Relaxed crystal structures

EuBe2P2 (P-3m1), relaxed in r2SCAN:
{"group": "P-3m1", "cell": {"a": 3.778, "c": 6.728}, "sites": [["Eu", "1a", 0, 0, 0], ["Be", "2d", "1/3", "2/3", 0.3775], ["P", "2d", "1/3", "2/3", 0.7098]]}

LiHfCuP2 (P3m1), relaxed in r2SCAN:
{"group": "P3m1", "cell": {"a": 3.806, "c": 6.206}, "sites": [["Hf", "1a", 0, 0, 0], ["Cu", "1b", "1/3", "2/3", 0.3607], ["Li", "1c", "2/3", "1/3", 0.6204], ["P", "1b", "1/3", "2/3", 0.7556], ["P", "1c", "2/3", "1/3", 0.2366]]}

LiScZnP2 (P3m1), relaxed in r2SCAN:
{"group": "P3m1", "cell": {"a": 3.905, "c": 6.356}, "sites": [["Sc", "1a", 0, 0, 0], ["Zn", "1b", "1/3", "2/3", 0.3929], ["Li", "1c", "2/3", "1/3", 0.6441], ["P", "1b", "1/3", "2/3", 0.7754], ["P", "1c", "2/3", "1/3", 0.2511]]}

LiLuZnP2 (P3m1), relaxed in r2SCAN:
{"group": "P3m1", "cell": {"a": 3.973, "c": 6.487}, "sites": [["Lu", "1a", 0, 0, 0], ["Zn", "1b", "1/3", "2/3", 0.3941], ["Li", "1c", "2/3", "1/3", 0.6417], ["P", "1b", "1/3", "2/3", 0.7676], ["P", "1c", "2/3", "1/3", 0.2574]]}
